Relaxed surfaces of La2CuInSe5 (Pnma)

Miller indices refer to the conventional cell with roughly a = 12.1 Å, b = 4.1 Å, c = 17.6 Å. A slab's termination, or an adsorbate's site, needn't be the most stable one. Unless it was free, the lattice is the bulk crystal's, which may come from another functional.

A (015) slab (12 Cu, 12 In, 24 La and 60 Se atoms), relaxed in r2SCAN with the first 36 atoms held:
108
Lattice="12.1869 0 0 0 27.0944 0 0 0 22.995" pbc="T T F"
Se 10.943 7.908 10.496
La 0.25 10.65 10.535
Se 7.338 21.455 10.496
La 5.843 24.197 10.535
Se 6.272 0.128 10.904
La 7.762 2.85 10.919
Cu 11.266 5.506 10.856
Se 12.008 13.675 10.904
La 10.519 16.398 10.919
Cu 7.014 19.053 10.856
Se 2.206 8.343 11.006
Se 3.887 21.89 11.006
Se 9.246 11.218 11.199
Se 9.034 24.765 11.199
Se 7.433 5.911 11.33
In 8.432 8.631 11.343
Se 10.848 19.458 11.33
In 9.849 22.179 11.343
In 3.755 0.767 11.652
Se 4.754 3.487 11.665
In 2.338 14.314 11.652
Se 1.339 17.035 11.665
Se 3.153 11.728 11.796
Se 2.941 25.275 11.796
Se 9.981 1.055 11.989
Se 8.3 14.602 11.989
Cu 0.92 3.892 12.139
La 4.425 6.548 12.076
Se 5.915 9.27 12.091
Cu 5.173 17.439 12.139
La 1.668 20.095 12.076
Se 0.179 22.817 12.091
Se 1.244 1.49 12.499
La 6.344 12.295 12.46
Se 4.849 15.038 12.499
La 11.936 25.842 12.46
Se 10.837 11.127 7.733
Se 7.444 24.674 7.733
La 5.838 0.208 8.035
La 0.255 13.755 8.035
Se 6.201 3.285 8.098
Se 12.079 16.833 8.098
Se 2.105 11.338 8.293
Se 3.989 24.885 8.293
Se 8.943 1.095 8.365
Se 9.337 14.642 8.365
La 7.541 5.977 8.472
La 10.739 19.524 8.472
Se 7.482 8.868 8.587
Se 10.798 22.415 8.587
Cu 9.823 9.267 8.789
In 8.706 12.196 8.826
Cu 8.458 22.814 8.789
In 9.575 25.743 8.826
Se 3.054 1.333 8.993
Se 4.621 6.609 8.968
Se 3.04 14.88 8.993
Se 1.473 20.156 8.968
In 3.84 3.912 9.185
In 2.254 17.459 9.185
Se 9.89 4.28 9.267
Se 6.107 12.429 9.267
Se 8.39 17.827 9.267
Se 12.174 25.976 9.267
La 4.36 9.879 9.434
La 1.733 23.426 9.434
La 11.74 1.91 9.682
Se 1.224 4.432 9.701
La 6.54 15.457 9.682
Se 4.87 17.979 9.701
Cu 0.991 6.687 10.028
Cu 5.103 20.234 10.028
Cu 11.196 2.711 12.967
Cu 7.084 16.258 12.967
Se 10.963 4.966 13.294
La 0.447 7.488 13.313
Se 7.317 18.513 13.294
La 5.646 21.035 13.313
La 10.454 13.067 13.561
La 7.827 26.614 13.561
Se 2.296 5.118 13.728
Se 0.013 10.516 13.728
Se 3.797 18.666 13.728
Se 6.08 24.064 13.728
In 8.347 5.486 13.81
In 9.933 19.033 13.81
Se 7.566 2.789 14.027
Se 9.133 8.066 14.002
Se 10.714 16.337 14.027
Se 9.147 21.613 14.002
Cu 2.364 0.131 14.206
In 2.612 10.749 14.169
Cu 3.729 13.678 14.206
In 3.481 24.297 14.169
Se 4.705 0.53 14.408
Se 1.388 14.078 14.408
La 4.646 3.421 14.523
La 1.448 16.968 14.523
Se 3.244 8.303 14.63
Se 2.85 21.85 14.63
Se 8.198 11.607 14.702
Se 10.082 25.154 14.702
Se 5.986 6.113 14.897
Se 0.108 19.66 14.897
La 6.349 9.19 14.96
La 11.931 22.737 14.96
Se 4.743 11.819 15.262
Se 1.35 25.366 15.262

A (015) slab with O added as an adsorbate (12 Cu, 12 In, 24 La, 1 O and 60 Se atoms), relaxed in r2SCAN with the first 58 atoms held:
109
Lattice="12.1869 0 0 0 27.0944 0 0 0 22.995" pbc="T T F"
Se 10.837 11.127 6.483
Se 7.444 24.674 6.483
La 5.838 0.208 6.785
Se 6.201 3.285 6.848
La 0.255 13.755 6.785
Se 12.079 16.833 6.848
Se 2.105 11.338 7.043
Se 3.989 24.885 7.043
Se 8.943 1.095 7.115
Se 9.337 14.642 7.115
La 7.541 5.977 7.222
La 10.739 19.524 7.222
Se 7.482 8.868 7.337
Se 10.798 22.415 7.337
Cu 9.823 9.267 7.539
Cu 8.458 22.814 7.539
In 8.706 12.196 7.576
In 9.575 25.743 7.576
Se 3.054 1.333 7.743
Se 4.621 6.609 7.718
Se 3.04 14.88 7.743
Se 1.473 20.156 7.718
In 3.84 3.912 7.935
In 2.254 17.459 7.935
Se 9.89 4.28 8.017
Se 6.107 12.429 8.017
Se 8.39 17.827 8.017
Se 12.174 25.976 8.017
La 4.36 9.879 8.184
La 1.733 23.426 8.184
La 11.74 1.91 8.432
La 6.54 15.457 8.432
Se 1.224 4.432 8.451
Se 4.87 17.979 8.451
Cu 0.991 6.687 8.778
Cu 5.103 20.234 8.778
Se 10.943 7.908 9.246
Se 7.338 21.455 9.246
La 0.25 10.65 9.285
La 5.843 24.197 9.285
Cu 11.266 5.506 9.606
Cu 7.014 19.053 9.606
Se 6.272 0.128 9.654
La 7.762 2.85 9.669
Se 12.008 13.675 9.654
La 10.519 16.398 9.669
Se 2.206 8.343 9.756
Se 3.887 21.89 9.756
Se 9.246 11.218 9.949
Se 9.034 24.765 9.949
Se 7.433 5.911 10.08
In 8.432 8.631 10.093
Se 10.848 19.458 10.08
In 9.849 22.179 10.093
In 3.755 0.767 10.402
Se 4.754 3.487 10.415
In 2.338 14.314 10.402
Se 1.339 17.035 10.415
Se 3.253 11.752 10.347
Se 2.824 25.293 10.33
Se 9.999 1.064 10.7
Se 8.325 14.609 10.717
Cu 1.165 4.095 10.807
Se 5.914 9.331 10.795
Cu 4.944 17.652 10.817
Se 0.178 22.878 10.8
La 4.423 6.575 10.895
La 1.667 20.145 10.872
Se 1.234 1.578 11.198
La 6.35 12.389 11.237
Se 4.884 15.117 11.204
La 11.978 25.931 11.222
Cu 11.311 2.775 11.595
Cu 6.988 16.319 11.585
Se 10.941 4.981 12.05
Se 7.306 18.54 12.046
La 0.444 7.506 12.056
La 5.659 21.095 12.06
La 10.455 13.073 12.297
La 7.951 26.63 12.272
Se 0.072 10.553 12.436
Se 6.02 24.21 12.422
Se 2.318 5.17 12.571
In 8.352 5.514 12.561
Se 3.769 18.751 12.566
In 9.902 19.065 12.553
Se 9.141 8.107 12.736
In 2.687 10.802 12.747
Se 9.127 21.662 12.739
Se 7.564 2.71 12.769
Se 10.703 16.337 12.779
In 3.377 24.434 12.76
Cu 3.83 13.805 12.946
Se 4.547 0.266 13.048
Se 1.468 14.087 13.11
Cu 1.681 0.544 13.259
La 4.648 3.336 13.314
Se 3.285 8.37 13.345
La 1.41 16.987 13.264
Se 2.826 21.981 13.347
Se 8.215 11.647 13.463
Se 10.111 25.189 13.467
Se 0.077 19.696 13.646
Se 6.014 6.118 13.667
La 6.369 9.221 13.666
La 11.928 22.782 13.677
O 3.434 1.47 13.9
Se 4.745 11.876 13.949
Se 1.332 25.466 14.002

A (015) slab with O added as an adsorbate (12 Cu, 12 In, 24 La, 1 O and 60 Se atoms), relaxed in r2SCAN with the first 58 atoms held:
109
Lattice="12.1869 0 0 0 27.0944 0 0 0 22.995" pbc="T T F"
Se 10.837 11.127 6.483
Se 7.444 24.674 6.483
La 5.838 0.208 6.785
Se 6.201 3.285 6.848
La 0.255 13.755 6.785
Se 12.079 16.833 6.848
Se 2.105 11.338 7.043
Se 3.989 24.885 7.043
Se 8.943 1.095 7.115
Se 9.337 14.642 7.115
La 7.541 5.977 7.222
La 10.739 19.524 7.222
Se 7.482 8.868 7.337
Se 10.798 22.415 7.337
Cu 9.823 9.267 7.539
Cu 8.458 22.814 7.539
In 8.706 12.196 7.576
In 9.575 25.743 7.576
Se 3.054 1.333 7.743
Se 4.621 6.609 7.718
Se 3.04 14.88 7.743
Se 1.473 20.156 7.718
In 3.84 3.912 7.935
In 2.254 17.459 7.935
Se 9.89 4.28 8.017
Se 6.107 12.429 8.017
Se 8.39 17.827 8.017
Se 12.174 25.976 8.017
La 4.36 9.879 8.184
La 1.733 23.426 8.184
La 11.74 1.91 8.432
La 6.54 15.457 8.432
Se 1.224 4.432 8.451
Se 4.87 17.979 8.451
Cu 0.991 6.687 8.778
Cu 5.103 20.234 8.778
Se 10.943 7.908 9.246
Se 7.338 21.455 9.246
La 0.25 10.65 9.285
La 5.843 24.197 9.285
Cu 11.266 5.506 9.606
Cu 7.014 19.053 9.606
Se 6.272 0.128 9.654
La 7.762 2.85 9.669
Se 12.008 13.675 9.654
La 10.519 16.398 9.669
Se 2.206 8.343 9.756
Se 3.887 21.89 9.756
Se 9.246 11.218 9.949
Se 9.034 24.765 9.949
Se 7.433 5.911 10.08
In 8.432 8.631 10.093
Se 10.848 19.458 10.08
In 9.849 22.179 10.093
In 3.755 0.767 10.402
Se 4.754 3.487 10.415
In 2.338 14.314 10.402
Se 1.339 17.035 10.415
Se 3.179 11.707 10.347
Se 2.833 25.299 10.346
Se 9.945 1.045 10.702
Se 8.278 14.528 10.703
Cu 1.133 4.071 10.809
Se 5.903 9.333 10.792
Se 0.176 22.881 10.799
La 4.423 6.584 10.868
Cu 5.187 17.54 10.869
La 1.638 20.121 10.852
Se 1.199 1.553 11.194
La 11.918 25.931 11.228
La 6.227 12.406 11.268
Se 4.793 15.114 11.306
Cu 7.717 16.608 11.454
Cu 11.281 2.74 11.588
Se 10.946 4.955 12.041
La 0.431 7.467 12.035
O 9.774 17.051 12.012
Se 7.177 18.69 12.13
La 5.572 21.147 12.072
La 10.405 12.887 12.271
La 7.828 26.641 12.301
Se 0.049 10.467 12.441
Se 3.785 18.745 12.48
In 9.809 19.203 12.491
Se 5.995 24.139 12.454
Se 2.321 5.146 12.56
In 8.364 5.517 12.554
Se 9.115 8.106 12.737
Se 7.571 2.759 12.775
In 2.642 10.753 12.751
Cu 3.418 13.804 12.84
Se 11.039 15.829 12.76
Se 9.143 21.761 12.762
In 3.378 24.363 12.753
Cu 2.219 0.26 12.961
Se 4.586 0.527 13.105
La 4.681 3.422 13.267
La 1.602 16.961 13.275
Se 2.765 21.915 13.346
Se 3.276 8.339 13.353
Se 8.075 11.612 13.485
Se 1.155 14.072 13.469
Se 10.07 25.208 13.473
Se 0.009 19.523 13.619
Se 6.013 6.122 13.656
La 6.291 9.231 13.673
La 11.913 22.766 13.669
Se 4.6 11.965 13.929
Se 1.328 25.417 13.966

A (015) slab with O added as an adsorbate (12 Cu, 12 In, 24 La, 1 O and 60 Se atoms, net moment 1.7 μB), relaxed in r2SCAN with the first 58 atoms held:
109
Lattice="12.1869 0 0 0 27.0944 0 0 0 22.995" pbc="T T F"
Se 10.837 11.127 6.483
Se 7.444 24.674 6.483
La 5.838 0.208 6.785
Se 6.201 3.285 6.848
La 0.255 13.755 6.785
Se 12.079 16.833 6.848
Se 2.105 11.338 7.043
Se 3.989 24.885 7.043
Se 8.943 1.095 7.115
Se 9.337 14.642 7.115
La 7.541 5.977 7.222
La 10.739 19.524 7.222
Se 7.482 8.868 7.337
Se 10.798 22.415 7.337
Cu 9.823 9.267 7.539
Cu 8.458 22.814 7.539
In 8.706 12.196 7.576
In 9.575 25.743 7.576
Se 3.054 1.333 7.743
Se 4.621 6.609 7.718
Se 3.04 14.88 7.743
Se 1.473 20.156 7.718
In 3.84 3.912 7.935
In 2.254 17.459 7.935
Se 9.89 4.28 8.017
Se 6.107 12.429 8.017
Se 8.39 17.827 8.017
Se 12.174 25.976 8.017
La 4.36 9.879 8.184
La 1.733 23.426 8.184
La 11.74 1.91 8.432
La 6.54 15.457 8.432
Se 1.224 4.432 8.451
Se 4.87 17.979 8.451
Cu 0.991 6.687 8.778
Cu 5.103 20.234 8.778
Se 10.943 7.908 9.246
Se 7.338 21.455 9.246
La 0.25 10.65 9.285
La 5.843 24.197 9.285
Cu 11.266 5.506 9.606
Cu 7.014 19.053 9.606
Se 6.272 0.128 9.654
La 7.762 2.85 9.669
Se 12.008 13.675 9.654
La 10.519 16.398 9.669
Se 2.206 8.343 9.756
Se 3.887 21.89 9.756
Se 9.246 11.218 9.949
Se 9.034 24.765 9.949
Se 7.433 5.911 10.08
In 8.432 8.631 10.093
Se 10.848 19.458 10.08
In 9.849 22.179 10.093
In 3.755 0.767 10.402
Se 4.754 3.487 10.415
In 2.338 14.314 10.402
Se 1.339 17.035 10.415
Se 3.254 11.753 10.345
Se 2.838 25.296 10.312
Se 9.978 1.041 10.702
Se 8.325 14.599 10.714
Cu 1.169 4.035 10.796
Se 5.909 9.321 10.79
Cu 4.947 17.639 10.821
Se 0.181 22.904 10.794
La 4.427 6.53 10.897
La 1.665 20.161 10.876
Se 1.222 1.59 11.146
La 6.358 12.367 11.232
Se 4.88 15.101 11.226
La 12.023 25.998 11.241
Cu 11.31 2.742 11.607
Cu 6.989 16.306 11.587
Se 10.896 4.958 12.006
La 0.36 7.522 12.045
Se 7.327 18.525 12.033
La 5.66 21.062 12.053
La 10.46 13.077 12.3
La 7.897 26.621 12.281
Se 0.07 10.573 12.43
Se 6.126 24.032 12.397
Se 2.22 5.259 12.511
In 8.288 5.408 12.574
Se 3.762 18.742 12.566
In 9.929 19.07 12.562
Se 9.147 8.054 12.714
In 2.692 10.774 12.732
In 3.531 24.492 12.724
Se 7.521 2.687 12.757
Se 10.709 16.339 12.781
Se 9.182 21.655 12.751
Se 4.68 0.234 12.912
Cu 3.831 13.747 12.967
Se 1.479 14.086 13.1
La 1.417 16.992 13.266
Se 2.824 22.04 13.314
Se 3.271 8.352 13.365
La 4.403 3.282 13.508
Se 8.221 11.628 13.456
Se 10.19 25.192 13.456
Se 5.992 6.127 13.667
La 6.386 9.166 13.66
Se 0.106 19.706 13.654
La 11.999 22.809 13.675
Se 4.774 11.836 13.943
Se 1.514 25.604 13.997
Cu 2.65 0.554 14.182
O 3.1 2.222 14.704

A (015) slab with S added as an adsorbate (12 Cu, 12 In, 24 La, 1 S and 60 Se atoms), relaxed in r2SCAN with the first 58 atoms held:
109
Lattice="12.1869 0 0 0 27.0944 0 0 0 22.995" pbc="T T F"
Se 10.837 11.127 6.483
Se 7.444 24.674 6.483
La 5.838 0.208 6.785
Se 6.201 3.285 6.848
La 0.255 13.755 6.785
Se 12.079 16.833 6.848
Se 2.105 11.338 7.043
Se 3.989 24.885 7.043
Se 8.943 1.095 7.115
Se 9.337 14.642 7.115
La 7.541 5.977 7.222
La 10.739 19.524 7.222
Se 7.482 8.868 7.337
Se 10.798 22.415 7.337
Cu 9.823 9.267 7.539
Cu 8.458 22.814 7.539
In 8.706 12.196 7.576
In 9.575 25.743 7.576
Se 3.054 1.333 7.743
Se 4.621 6.609 7.718
Se 3.04 14.88 7.743
Se 1.473 20.156 7.718
In 3.84 3.912 7.935
In 2.254 17.459 7.935
Se 9.89 4.28 8.017
Se 6.107 12.429 8.017
Se 8.39 17.827 8.017
Se 12.174 25.976 8.017
La 4.36 9.879 8.184
La 1.733 23.426 8.184
La 11.74 1.91 8.432
La 6.54 15.457 8.432
Se 1.224 4.432 8.451
Se 4.87 17.979 8.451
Cu 0.991 6.687 8.778
Cu 5.103 20.234 8.778
Se 10.943 7.908 9.246
Se 7.338 21.455 9.246
La 0.25 10.65 9.285
La 5.843 24.197 9.285
Cu 11.266 5.506 9.606
Cu 7.014 19.053 9.606
Se 6.272 0.128 9.654
La 7.762 2.85 9.669
Se 12.008 13.675 9.654
La 10.519 16.398 9.669
Se 2.206 8.343 9.756
Se 3.887 21.89 9.756
Se 9.246 11.218 9.949
Se 9.034 24.765 9.949
Se 7.433 5.911 10.08
In 8.432 8.631 10.093
Se 10.848 19.458 10.08
In 9.849 22.179 10.093
In 3.755 0.767 10.402
Se 4.754 3.487 10.415
In 2.338 14.314 10.402
Se 1.339 17.035 10.415
Se 3.258 11.755 10.346
Se 2.807 25.304 10.35
Se 9.924 1.09 10.605
Se 8.332 14.601 10.71
Cu 1.146 4.042 10.813
Se 5.916 9.335 10.794
Cu 4.947 17.614 10.802
La 1.689 20.112 10.846
Se 0.191 22.866 10.801
La 4.425 6.586 10.871
Se 1.196 1.512 11.238
La 6.358 12.381 11.233
Se 4.895 15.11 11.205
La 11.796 25.936 11.356
Cu 11.278 2.728 11.584
Cu 7.005 16.315 11.58
Se 10.966 4.955 12.038
La 0.431 7.494 12.046
La 5.681 21.06 12.038
Se 7.346 18.527 12.056
La 10.455 13.061 12.293
La 7.803 26.694 12.348
Se 0.067 10.54 12.43
Se 6.004 24.092 12.442
In 8.38 5.509 12.548
Se 2.323 5.155 12.556
Se 3.795 18.705 12.559
In 9.94 19.001 12.552
Se 9.151 8.103 12.737
In 2.682 10.792 12.739
Se 9.202 21.642 12.742
In 3.392 24.338 12.72
Se 7.569 2.792 12.78
Se 10.742 16.293 12.778
Cu 2.311 0.129 12.917
Cu 3.87 13.804 12.956
Se 4.648 0.511 13.122
Se 1.496 14.039 13.099
La 4.68 3.423 13.263
Se 3.282 8.363 13.335
La 1.475 16.926 13.258
Se 2.884 21.873 13.335
Se 8.216 11.643 13.464
Se 6.022 6.134 13.645
Se 9.803 24.619 13.568
La 6.37 9.221 13.664
Se 0.116 19.596 13.652
La 12.116 22.626 13.683
S 10.271 26.816 13.738
Se 4.743 11.858 13.951
Se 1.307 25.358 13.982

A (015) slab with S added as an adsorbate (12 Cu, 12 In, 24 La, 1 S and 60 Se atoms), relaxed in r2SCAN with the first 58 atoms held:
109
Lattice="12.1869 0 0 0 27.0944 0 0 0 22.995" pbc="T T F"
Se 10.837 11.127 6.483
Se 7.444 24.674 6.483
La 5.838 0.208 6.785
Se 6.201 3.285 6.848
La 0.255 13.755 6.785
Se 12.079 16.833 6.848
Se 2.105 11.338 7.043
Se 3.989 24.885 7.043
Se 8.943 1.095 7.115
Se 9.337 14.642 7.115
La 7.541 5.977 7.222
La 10.739 19.524 7.222
Se 7.482 8.868 7.337
Se 10.798 22.415 7.337
Cu 9.823 9.267 7.539
Cu 8.458 22.814 7.539
In 8.706 12.196 7.576
In 9.575 25.743 7.576
Se 3.054 1.333 7.743
Se 4.621 6.609 7.718
Se 3.04 14.88 7.743
Se 1.473 20.156 7.718
In 3.84 3.912 7.935
In 2.254 17.459 7.935
Se 9.89 4.28 8.017
Se 6.107 12.429 8.017
Se 8.39 17.827 8.017
Se 12.174 25.976 8.017
La 4.36 9.879 8.184
La 1.733 23.426 8.184
La 11.74 1.91 8.432
La 6.54 15.457 8.432
Se 1.224 4.432 8.451
Se 4.87 17.979 8.451
Cu 0.991 6.687 8.778
Cu 5.103 20.234 8.778
Se 10.943 7.908 9.246
Se 7.338 21.455 9.246
La 0.25 10.65 9.285
La 5.843 24.197 9.285
Cu 11.266 5.506 9.606
Cu 7.014 19.053 9.606
Se 6.272 0.128 9.654
La 7.762 2.85 9.669
Se 12.008 13.675 9.654
La 10.519 16.398 9.669
Se 2.206 8.343 9.756
Se 3.887 21.89 9.756
Se 9.246 11.218 9.949
Se 9.034 24.765 9.949
Se 7.433 5.911 10.08
In 8.432 8.631 10.093
Se 10.848 19.458 10.08
In 9.849 22.179 10.093
In 3.755 0.767 10.402
Se 4.754 3.487 10.415
In 2.338 14.314 10.402
Se 1.339 17.035 10.415
Se 3.254 11.753 10.344
Se 2.857 25.297 10.337
Se 10.002 1.055 10.704
Se 8.331 14.602 10.711
Cu 1.173 4.081 10.811
Se 5.918 9.338 10.796
Cu 4.954 17.642 10.814
Se 0.183 22.868 10.79
La 4.429 6.589 10.877
La 1.675 20.134 10.868
Se 1.245 1.553 11.237
La 6.354 12.391 11.232
Se 4.888 15.115 11.196
La 11.989 25.917 11.217
Cu 11.323 2.766 11.592
Cu 6.994 16.304 11.589
Se 10.971 4.978 12.04
Se 7.32 18.523 12.042
La 0.453 7.509 12.061
La 5.666 21.065 12.053
La 10.463 13.075 12.297
La 7.96 26.597 12.282
Se 0.074 10.554 12.435
Se 6.061 24.116 12.413
In 8.381 5.51 12.55
Se 2.336 5.178 12.557
Se 3.773 18.725 12.565
In 9.913 19.054 12.552
Se 9.154 8.106 12.734
In 2.689 10.805 12.743
Se 9.142 21.65 12.738
In 3.434 24.393 12.744
Se 7.612 2.761 12.763
Se 10.71 16.327 12.778
Cu 3.826 13.808 12.932
Se 4.705 0.362 13.05
Se 1.466 14.075 13.113
Cu 1.689 0.564 13.341
La 4.721 3.452 13.315
Se 3.289 8.376 13.345
La 1.418 16.973 13.266
Se 2.836 21.953 13.339
Se 8.219 11.652 13.465
Se 10.127 25.183 13.474
Se 0.088 19.678 13.646
Se 6.041 6.158 13.665
La 6.378 9.241 13.668
La 11.943 22.759 13.67
Se 4.746 11.884 13.945
Se 1.338 25.398 13.93
S 3.398 1.306 14.609

A (015) slab with S added as an adsorbate (12 Cu, 12 In, 24 La, 1 S and 60 Se atoms), relaxed in r2SCAN with the first 58 atoms held:
109
Lattice="12.1869 0 0 0 27.0944 0 0 0 22.995" pbc="T T F"
Se 10.837 11.127 6.483
Se 7.444 24.674 6.483
La 5.838 0.208 6.785
Se 6.201 3.285 6.848
La 0.255 13.755 6.785
Se 12.079 16.833 6.848
Se 2.105 11.338 7.043
Se 3.989 24.885 7.043
Se 8.943 1.095 7.115
Se 9.337 14.642 7.115
La 7.541 5.977 7.222
La 10.739 19.524 7.222
Se 7.482 8.868 7.337
Se 10.798 22.415 7.337
Cu 9.823 9.267 7.539
Cu 8.458 22.814 7.539
In 8.706 12.196 7.576
In 9.575 25.743 7.576
Se 3.054 1.333 7.743
Se 4.621 6.609 7.718
Se 3.04 14.88 7.743
Se 1.473 20.156 7.718
In 3.84 3.912 7.935
In 2.254 17.459 7.935
Se 9.89 4.28 8.017
Se 6.107 12.429 8.017
Se 8.39 17.827 8.017
Se 12.174 25.976 8.017
La 4.36 9.879 8.184
La 1.733 23.426 8.184
La 11.74 1.91 8.432
La 6.54 15.457 8.432
Se 1.224 4.432 8.451
Se 4.87 17.979 8.451
Cu 0.991 6.687 8.778
Cu 5.103 20.234 8.778
Se 10.943 7.908 9.246
Se 7.338 21.455 9.246
La 0.25 10.65 9.285
La 5.843 24.197 9.285
Cu 11.266 5.506 9.606
Cu 7.014 19.053 9.606
Se 6.272 0.128 9.654
La 7.762 2.85 9.669
Se 12.008 13.675 9.654
La 10.519 16.398 9.669
Se 2.206 8.343 9.756
Se 3.887 21.89 9.756
Se 9.246 11.218 9.949
Se 9.034 24.765 9.949
Se 7.433 5.911 10.08
In 8.432 8.631 10.093
Se 10.848 19.458 10.08
In 9.849 22.179 10.093
In 3.755 0.767 10.402
Se 4.754 3.487 10.415
In 2.338 14.314 10.402
Se 1.339 17.035 10.415
Se 3.239 11.753 10.318
Se 2.842 25.292 10.342
Se 9.948 1.039 10.702
Se 8.349 14.569 10.73
Cu 1.125 4.09 10.813
Se 5.914 9.335 10.802
Cu 4.969 17.628 10.812
Se 0.174 22.878 10.798
La 4.432 6.6 10.888
La 1.669 20.146 10.875
Se 1.21 1.553 11.196
La 6.301 12.366 11.194
Se 4.906 15.113 11.173
La 11.926 25.935 11.228
Cu 11.287 2.732 11.585
Cu 7.039 16.296 11.578
Se 10.975 4.95 12.035
La 0.424 7.517 12.064
Se 7.309 18.516 12.052
La 5.652 21.065 12.056
La 10.674 13.221 12.315
La 7.817 26.635 12.299
Se 0.116 10.603 12.424
Se 6.022 24.095 12.436
In 8.383 5.487 12.544
In 9.883 19.103 12.545
Se 2.322 5.164 12.561
Se 3.771 18.708 12.558
Se 9.185 8.056 12.698
In 2.746 10.774 12.728
Se 9.112 21.676 12.737
In 3.409 24.343 12.74
Se 7.573 2.737 12.766
Cu 3.721 13.765 12.819
Se 10.707 16.332 12.774
Cu 2.249 0.244 12.933
Se 4.614 0.511 13.103
Se 8.408 11.444 13.245
Se 1.408 14.101 13.182
La 4.678 3.415 13.264
La 1.404 17.003 13.278
Se 2.808 21.907 13.335
Se 3.241 8.346 13.359
Se 10.067 25.195 13.463
Se 0.05 19.689 13.65
Se 6.031 6.078 13.657
La 11.904 22.795 13.673
La 6.404 9.178 13.776
Se 4.785 11.945 13.888
Se 1.353 25.41 13.949
S 7.923 10.897 15.338

A (015) slab with S added as an adsorbate (12 Cu, 12 In, 24 La, 1 S and 60 Se atoms), relaxed in r2SCAN with the first 58 atoms held:
109
Lattice="12.1869 0 0 0 27.0944 0 0 0 22.995" pbc="T T F"
Se 10.837 11.127 6.483
Se 7.444 24.674 6.483
La 5.838 0.208 6.785
Se 6.201 3.285 6.848
La 0.255 13.755 6.785
Se 12.079 16.833 6.848
Se 2.105 11.338 7.043
Se 3.989 24.885 7.043
Se 8.943 1.095 7.115
Se 9.337 14.642 7.115
La 7.541 5.977 7.222
La 10.739 19.524 7.222
Se 7.482 8.868 7.337
Se 10.798 22.415 7.337
Cu 9.823 9.267 7.539
Cu 8.458 22.814 7.539
In 8.706 12.196 7.576
In 9.575 25.743 7.576
Se 3.054 1.333 7.743
Se 4.621 6.609 7.718
Se 3.04 14.88 7.743
Se 1.473 20.156 7.718
In 3.84 3.912 7.935
In 2.254 17.459 7.935
Se 9.89 4.28 8.017
Se 6.107 12.429 8.017
Se 8.39 17.827 8.017
Se 12.174 25.976 8.017
La 4.36 9.879 8.184
La 1.733 23.426 8.184
La 11.74 1.91 8.432
La 6.54 15.457 8.432
Se 1.224 4.432 8.451
Se 4.87 17.979 8.451
Cu 0.991 6.687 8.778
Cu 5.103 20.234 8.778
Se 10.943 7.908 9.246
Se 7.338 21.455 9.246
La 0.25 10.65 9.285
La 5.843 24.197 9.285
Cu 11.266 5.506 9.606
Cu 7.014 19.053 9.606
Se 6.272 0.128 9.654
La 7.762 2.85 9.669
Se 12.008 13.675 9.654
La 10.519 16.398 9.669
Se 2.206 8.343 9.756
Se 3.887 21.89 9.756
Se 9.246 11.218 9.949
Se 9.034 24.765 9.949
Se 7.433 5.911 10.08
In 8.432 8.631 10.093
Se 10.848 19.458 10.08
In 9.849 22.179 10.093
In 3.755 0.767 10.402
Se 4.754 3.487 10.415
In 2.338 14.314 10.402
Se 1.339 17.035 10.415
Se 3.235 11.718 10.337
Se 2.839 25.301 10.348
Se 9.953 1.048 10.695
Se 8.331 14.523 10.671
Cu 1.147 4.078 10.81
Se 5.916 9.315 10.795
La 1.656 20.125 10.847
Se 0.177 22.877 10.803
La 4.422 6.582 10.868
Cu 5.22 17.545 10.872
Se 1.204 1.562 11.189
La 6.304 12.365 11.219
Se 4.863 15.117 11.161
La 11.928 25.934 11.225
Cu 7.565 16.538 11.543
Cu 11.287 2.744 11.583
Se 10.959 4.954 12.043
La 0.45 7.471 12.043
Se 7.178 18.767 11.996
La 5.581 21.178 12.078
La 10.402 12.814 12.265
La 7.852 26.65 12.301
Se 0.09 10.475 12.447
Se 6.034 24.164 12.445
In 8.378 5.507 12.547
Se 3.814 18.765 12.47
Se 2.328 5.144 12.57
In 9.915 19.369 12.6
Se 9.147 8.091 12.737
In 2.701 10.802 12.743
Se 7.577 2.75 12.772
S 9.445 16.927 12.84
Se 9.16 21.832 12.809
In 3.424 24.409 12.76
Cu 2.209 0.294 12.965
Cu 4.146 13.871 13.043
Se 4.583 0.52 13.107
Se 1.744 14.04 13.105
Se 11.257 15.583 13.112
La 4.686 3.412 13.265
Se 3.287 8.354 13.33
La 1.741 16.961 13.262
Se 2.818 21.963 13.352
Se 8.124 11.586 13.488
Se 10.102 25.232 13.478
Se 0.166 19.607 13.617
Se 6.026 6.101 13.655
La 6.344 9.187 13.677
La 11.99 22.792 13.687
Se 4.732 11.825 13.996
Se 1.358 25.438 13.973
